Relaxed structures: Hf2Au3

Films of Hf2Au3 with (100) faces were cut to different thicknesses. Each has the bulk's composition, and bare surfaces. The in-plane lattice was held at the bulk's, and all atoms relaxed.

Hf2Au3 (P4/nmm), relaxed in PBEsol:
{"group": "P4/nmm", "origin": 2, "cell": {"a": 3.501, "c": 14.944}, "sites": [["Au", "2c", 0.25, 0.25, 0.1568], ["Au", "2c", 0.25, 0.25, 0.5477], ["Au", "2c", 0.25, 0.25, 0.7418], ["Hf", "2c", 0.25, 0.25, 0.3531], ["Hf", "2c", 0.25, 0.25, 0.9386]]}

The (100) surface of Hf2Au3 (P4/nmm), 3.5 Å film, relaxed in r2SCAN:
10
Lattice="3.5261 0 0 0 15.053 0 0 0 14.7507" pbc="T T F"
Au 1.763 7.069 5.647
Au 1.763 13.231 6.148
Hf 1.763 1.004 6.73
Au 0 11.171 7.181
Hf 0 5.955 7.396
Hf 1.763 9.098 7.355
Au 1.763 3.882 7.569
Hf 0 14.049 8.021
Au 0 1.822 8.602
Au 0 7.984 9.104

The (100) surface of Hf2Au3 (P4/nmm), 3.5 Å film, relaxed in PBEsol:
10
Lattice="3.5013 0 0 0 14.9438 0 0 0 14.7507" pbc="T T F"
Au 1.751 6.973 5.662
Au 1.751 13.124 6.205
Hf 1.751 0.98 6.69
Au 0 11.105 7.198
Hf 1.751 9.029 7.325
Hf 0 5.915 7.425
Au 1.751 3.839 7.552
Hf 0 13.964 8.061
Au 0 1.82 8.545
Au 0 7.971 9.089

The (100) surface of Hf2Au3 (P4/nmm), 5.3 Å film, relaxed in r2SCAN:
15
Lattice="3.5261 0 0 0 15.053 0 0 0 16.5013" pbc="T T F"
Au 1.763 3.831 6.517
Au 1.763 6.619 6.541
Au 1.763 13 6.501
Hf 1.763 0.909 6.58
Hf 1.763 9.716 6.861
Au 0 2.309 8.251
Hf 0 5.202 8.251
Au 0 8.08 8.251
Au 0 11.365 8.251
Hf 0 14.209 8.251
Hf 1.763 9.716 9.641
Hf 1.763 0.909 9.921
Au 1.763 3.831 9.984
Au 1.763 6.619 9.961
Au 1.763 13 10

The (100) surface of Hf2Au3 (P4/nmm), 5.3 Å film, relaxed in PBEsol:
15
Lattice="3.5013 0 0 0 14.9438 0 0 0 16.5013" pbc="T T F"
Au 1.751 3.807 6.549
Au 1.751 12.87 6.525
Hf 1.751 0.886 6.589
Au 1.751 6.591 6.554
Hf 1.751 9.656 6.844
Au 0 2.293 8.251
Hf 0 5.183 8.251
Au 0 8.039 8.251
Au 0 11.281 8.251
Hf 0 14.108 8.251
Hf 1.751 9.656 9.657
Hf 1.751 0.886 9.913
Au 1.751 6.591 9.947
Au 1.751 3.807 9.953
Au 1.751 12.87 9.977

The (100) surface of Hf2Au3 (P4/nmm), 7.0 Å film, relaxed in r2SCAN:
20
Lattice="3.5261 0 0 0 15.053 0 0 0 18.252" pbc="T T F"
Au 1.763 3.922 6.472
Au 1.763 6.796 6.498
Au 1.763 12.923 6.531
Hf 1.763 0.829 6.643
Hf 1.763 9.731 6.648
Au 0 2.375 8.111
Hf 0 5.334 8.069
Au 0 8.272 8.242
Au 0 11.172 8.23
Hf 0 14.071 8.292
Hf 1.763 0.982 9.96
Au 1.763 3.881 10.022
Au 1.763 6.781 10.01
Au 1.763 12.678 10.141
Hf 1.763 9.719 10.183
Hf 0 5.322 11.604
Hf 0 14.224 11.609
Au 0 2.13 11.721
Au 0 8.257 11.754
Au 0 11.131 11.78

The (100) surface of Hf2Au3 (P4/nmm), 7.0 Å film, relaxed in PBEsol:
20
Lattice="3.5013 0 0 0 14.9438 0 0 0 18.252" pbc="T T F"
Au 1.751 3.892 6.497
Au 1.751 6.757 6.521
Hf 1.751 0.796 6.64
Au 1.751 12.78 6.58
Hf 1.751 9.681 6.653
Au 0 2.346 8.109
Hf 0 5.299 8.085
Au 0 8.211 8.246
Au 0 11.094 8.268
Hf 0 13.973 8.308
Hf 1.751 0.971 9.944
Au 1.751 3.85 9.984
Au 1.751 6.733 10.006
Au 1.751 12.597 10.143
Hf 1.751 9.645 10.167
Hf 0 5.263 11.599
Hf 0 14.148 11.612
Au 0 2.164 11.672
Au 0 8.187 11.731
Au 0 11.052 11.755
